Relaxed surfaces of RuSr3O5 (P4/mmm)

Miller indices refer to the conventional cell with roughly a = 3.8 Å, c = 8.9 Å. A slab's termination, or an adsorbate's site, needn't be the most stable one. Unless it was free, the lattice is the bulk crystal's, which may come from another functional.

A (001) slab (40 O, 8 Ru and 24 Sr atoms), relaxed in r2SCAN with the first 28 atoms held:
72
Lattice="3.8567 0 0 0 15.334 0 0 0 30.8599" pbc="T T F"
O 1.928 1.917 14.225
Sr 0 3.837 14.225
O 1.928 5.75 14.225
Sr 0 7.663 14.225
O 1.928 9.584 14.225
Sr 0 11.504 14.225
O 1.928 13.417 14.225
Sr 0 15.33 14.225
O 0 0 16.634
O 0 3.834 16.634
O 0 7.667 16.634
O 0 11.501 16.634
Sr 1.928 1.917 16.787
Sr 1.928 5.75 16.796
Sr 1.928 9.584 16.787
Sr 1.928 13.417 16.796
Ru 0 0.005 18.693
O 1.928 0.009 18.693
O 0 1.917 18.693
Ru 0 3.828 18.693
O 1.928 3.824 18.693
O 0 5.75 18.693
Ru 0 7.672 18.693
O 1.928 7.676 18.693
O 0 9.584 18.693
Ru 0 11.495 18.693
O 1.928 11.491 18.693
O 0 13.417 18.693
O 0 0.006 7.696
O 0 3.827 7.696
O 0 7.673 7.696
O 0 11.494 7.696
Sr 1.928 1.917 7.906
Sr 1.928 5.75 7.913
Sr 1.928 9.584 7.906
Sr 1.928 13.417 7.913
Ru 0 0.005 9.739
O 1.928 0.004 9.742
Ru 0 3.829 9.739
O 1.928 3.829 9.742
O 0 5.75 9.739
Ru 0 7.672 9.739
O 1.928 7.671 9.742
Ru 0 11.496 9.739
O 1.928 11.496 9.742
O 0 13.417 9.739
O 0 1.917 9.754
O 0 9.584 9.754
Sr 1.928 1.917 11.671
Sr 1.928 5.75 11.662
Sr 1.928 9.584 11.671
Sr 1.928 13.417 11.662
O 0 3.835 11.813
O 0 7.665 11.813
O 0 11.502 11.813
O 0 15.332 11.813
Sr 1.928 1.917 20.585
Sr 1.928 5.75 20.577
Sr 1.928 9.584 20.585
Sr 1.928 13.417 20.577
O 0 0.002 20.761
O 0 3.832 20.761
O 0 7.669 20.761
O 0 11.499 20.761
O 1.928 1.917 23.041
O 1.928 5.75 23.037
O 1.928 9.584 23.041
O 1.928 13.417 23.037
Sr 0 -0.001 23.122
Sr 0 3.835 23.122
Sr 0 7.666 23.122
Sr 0 11.502 23.122

A (110) slab (80 O, 16 Ru and 48 Sr atoms, net moment 3.7 μB), relaxed in r2SCAN with the first 64 atoms held:
144
Lattice="8.9345 0 0 0 21.7512 0 0 0 26.2754" pbc="T T F"
Ru 0 2.666 11.775
O 2.058 2.67 11.779
Sr 4.467 2.672 11.781
O 6.876 2.67 11.779
Sr 1.897 5.389 11.778
O 4.467 5.389 11.778
Sr 7.038 5.389 11.778
Ru 0 8.111 11.782
O 2.058 8.107 11.778
Sr 4.467 8.105 11.776
O 6.876 8.107 11.778
Sr 1.906 10.826 11.778
O 4.467 10.826 11.778
Sr 7.029 10.826 11.778
Ru 0 13.542 11.775
O 2.058 13.546 11.779
Sr 4.467 13.548 11.781
O 6.876 13.546 11.779
Sr 1.897 16.264 11.778
O 4.467 16.264 11.778
Sr 7.038 16.264 11.778
Ru 0 18.987 11.782
O 2.058 18.983 11.778
Sr 4.467 18.981 11.776
O 6.876 18.983 11.778
Sr 1.906 21.702 11.778
O 4.467 21.702 11.778
Sr 7.029 21.702 11.778
O 0 1.296 13.131
O 0 4.021 13.138
O 0 6.746 13.144
O 0 9.459 13.138
O 0 12.171 13.131
O 0 14.897 13.138
O 0 17.622 13.144
O 0 20.334 13.138
Sr 1.897 2.653 14.497
O 4.467 2.653 14.497
Sr 7.038 2.653 14.497
Ru 0 5.376 14.501
O 2.058 5.372 14.497
Sr 4.467 5.37 14.495
O 6.876 5.372 14.497
Sr 1.906 8.091 14.497
O 4.467 8.091 14.497
Sr 7.029 8.091 14.497
Ru 0 10.806 14.493
O 2.058 10.81 14.497
Sr 4.467 10.813 14.5
O 6.876 10.81 14.497
Sr 1.897 13.529 14.497
O 4.467 13.529 14.497
Sr 7.038 13.529 14.497
O 2.058 16.247 14.497
Sr 4.467 16.245 14.495
O 6.876 16.247 14.497
Ru 0 16.252 14.501
Sr 1.906 18.967 14.497
O 4.467 18.967 14.497
Sr 7.029 18.967 14.497
Ru 0 21.682 14.493
O 2.058 21.686 14.497
Sr 4.467 21.688 14.5
O 6.876 21.686 14.497
O 0 1.491 7.833
O 0 6.98 7.843
O 0 12.332 7.831
O 0 20.25 7.818
Ru 0 21.737 8.893
Ru 0 5.573 8.996
Ru 0 10.975 9.036
Sr 1.905 2.653 9.127
Sr 7.03 2.653 9.127
O 2.063 5.452 9.137
O 6.872 5.452 9.137
Sr 1.966 8.058 9.129
Sr 6.969 8.058 9.129
Sr 2.023 13.423 9.074
Sr 6.912 13.423 9.074
Sr 1.942 19.164 9.108
Sr 6.993 19.164 9.108
Sr 4.467 0.042 9.246
Sr 4.467 5.343 9.243
O 2.062 10.853 9.153
O 6.872 10.853 9.153
O 1.966 16.239 9.22
O 6.969 16.239 9.22
O 2.022 21.741 9.161
O 6.913 21.741 9.161
O 4.467 2.643 9.321
O 4.467 8.162 9.318
Sr 4.467 10.708 9.253
O 4.467 13.649 9.3
Ru 0 16.233 9.297
Sr 4.467 16.289 9.263
O 4.467 19.002 9.303
O 0 14.473 9.996
O 0 17.947 10.106
O 0 3.908 10.179
O 0 9.262 10.159
O 0 1.304 10.491
O 0 20.465 10.523
O 0 6.518 10.631
O 0 11.934 10.656
O 0 3.764 15.64
O 0 9.166 15.614
O 0 17.686 15.763
O 0 20.284 15.784
O 0 1.181 16.038
O 0 6.515 16.085
O 0 11.722 16.224
O 0 15.244 16.285
Sr 4.467 2.593 17.032
O 4.467 5.403 16.956
Sr 4.467 7.984 17.017
O 4.467 10.87 16.979
Ru 0 13.479 16.978
O 1.968 13.474 17.047
O 6.967 13.474 17.047
Sr 4.467 13.551 17.009
O 4.467 16.253 16.973
Sr 4.467 19.039 17.029
O 4.467 21.648 16.955
O 2.058 2.686 17.142
O 6.876 2.686 17.142
Sr 1.974 5.315 17.147
Sr 6.961 5.315 17.147
O 2.06 8.087 17.118
O 6.874 8.087 17.118
O 2.025 18.994 17.119
O 6.91 18.994 17.119
Sr 1.911 21.646 17.13
Sr 7.023 21.646 17.13
Sr 2.018 10.674 17.189
Sr 6.917 10.674 17.189
Sr 1.938 16.423 17.201
Sr 6.997 16.423 17.201
Ru 0 2.803 17.263
Ru 0 8.214 17.253
Ru 0 19.012 17.387
O 0 4.229 18.393
O 0 9.591 18.435
O 0 20.521 18.436
O 0 17.539 18.482
